Relaxed structures: CsRbAu2Cl2F4

In CsRbAu2Cl2F4, every Cl atom was replaced by Br or I. Each began in the structure of CsRbAu2Cl2F4, and the atoms and the lattice relaxed within its symmetry.

CsRbAu2Cl2F4 (Cm), relaxed in HSEsol+SOC (our DFT code):
{"group": "Cm", "cell": {"a": 10.265, "b": 6.405, "c": 8.594, "beta": 113.99}, "sites": [["Au", "2a", 0.0052, 0, 0.9889], ["Au", "2a", 0.4978, 0, 0.5085], ["Cl", "2a", 0.245, 0, 0.1119], ["Cl", "2a", 0.2655, 0.5, 0.8657], ["Cs", "2a", 0.2796, 0.5, 0.2836], ["F", "4b", 0.0759, 0.2847, 0.4179], ["F", "4b", 0.419, 0.2126, 0.5998], ["Rb", "2a", 0.2172, 0, 0.7061]]}

CsRbAu2Cl2F4 (Cm), relaxed in WC (SIESTA):
{"group": "Cm", "cell": {"a": 9.683, "b": 6.177, "c": 8.473, "beta": 113.91}, "sites": [["Au", "2a", 0.0026, 0.5, 0.4927], ["Au", "2a", 0.4921, 0.5, 0.009], ["Cl", "2a", 0.2327, 0.5, 0.8854], ["Cl", "2a", 0.2511, 0, 0.133], ["Cs", "2a", 0.2246, 0, 0.7197], ["F", "4b", 0.0744, 0.2702, 0.3846], ["F", "4b", 0.4307, 0.2325, 0.5991], ["Rb", "2a", 0.2867, 0.5, 0.2928]]}

CsRbAu2Br2F4 (Cm), relaxed in r2SCAN (our DFT code) (doubtful: it relaxed to a cell whose proportions differ from the given one's by over 8%):
{"group": "Cm", "cell": {"a": 9.639, "b": 6.558, "c": 9.231, "beta": 110.6}, "sites": [["Au", "2a", 0.0131, 0, 0.9902], ["Au", "2a", 0.4955, 0, 0.5091], ["Br", "2a", 0.2491, 0.5, 0.8599], ["Br", "2a", 0.2776, 0, 0.1181], ["Cs", "2a", 0.2899, 0.5, 0.2872], ["F", "4b", 0.0782, 0.2847, 0.4202], ["F", "4b", 0.4129, 0.2128, 0.5993], ["Rb", "2a", 0.1927, 0, 0.6965]]}

CsRbAu2Br2F4 (Cm), relaxed in WC (SIESTA) (doubtful: it relaxed to a cell whose proportions differ from the given one's by over 8%):
{"group": "Cm", "cell": {"a": 9.343, "b": 6.331, "c": 8.935, "beta": 111.1}, "sites": [["Au", "2a", 0.0103, 0, 0.9907], ["Au", "2a", 0.4965, 0, 0.5074], ["Br", "2a", 0.2328, 0.5, 0.8645], ["Br", "2a", 0.2882, 0, 0.1175], ["Cs", "2a", 0.2891, 0.5, 0.2879], ["F", "4b", 0.0786, 0.2723, 0.4121], ["F", "4b", 0.4143, 0.2251, 0.6043], ["Rb", "2a", 0.1973, 0, 0.6992]]}

CsRbAu2Br2F4 (Cm), held on the lattice of CsRbAu2Cl2F4, relaxed in PBEsol (our DFT code):
{"group": "Cm", "cell": {"a": 10.205, "b": 6.392, "c": 8.596, "beta": 113.61}, "sites": [["Au", "2a", 0.0125, 0, 0.99], ["Au", "2a", 0.495, 0, 0.5083], ["Br", "2a", 0.2584, 0.5, 0.8628], ["Br", "2a", 0.2669, 0, 0.116], ["Cs", "2a", 0.2784, 0.5, 0.2931], ["F", "4b", 0.071, 0.2803, 0.4122], ["F", "4b", 0.419, 0.2167, 0.6058], ["Rb", "2a", 0.2088, 0, 0.6939]]}

CsRbAu2Br2F4 (Cm), held on the lattice of CsRbAu2Cl2F4, relaxed in r2SCAN (our DFT code):
{"group": "Cm", "cell": {"a": 9.852, "b": 6.388, "c": 8.857, "beta": 113.05}, "sites": [["Au", "2a", 0.0184, 0, 0.9901], ["Au", "2a", 0.4933, 0, 0.5095], ["Br", "2a", 0.2546, 0.5, 0.8626], ["Br", "2a", 0.2827, 0, 0.1143], ["Cs", "2a", 0.2769, 0.5, 0.2874], ["F", "4b", 0.0722, 0.279, 0.4167], ["F", "4b", 0.4151, 0.2181, 0.6042], ["Rb", "2a", 0.1995, 0, 0.6943]]}

CsRbAu2Br2F4 (Cm), held on the lattice of CsRbAu2Cl2F4, relaxed in WC (SIESTA):
{"group": "Cm", "cell": {"a": 9.651, "b": 6.17, "c": 8.504, "beta": 113.92}, "sites": [["Au", "2a", 0.0055, 0.5, 0.493], ["Au", "2a", 0.4854, 0.5, 0.0083], ["Br", "2a", 0.2112, 0.5, 0.8855], ["Br", "2a", 0.2593, 0, 0.1322], ["Cs", "2a", 0.2253, 0, 0.7088], ["F", "4b", 0.0788, 0.2691, 0.3862], ["F", "4b", 0.4313, 0.2347, 0.5968], ["Rb", "2a", 0.2933, 0.5, 0.3063]]}
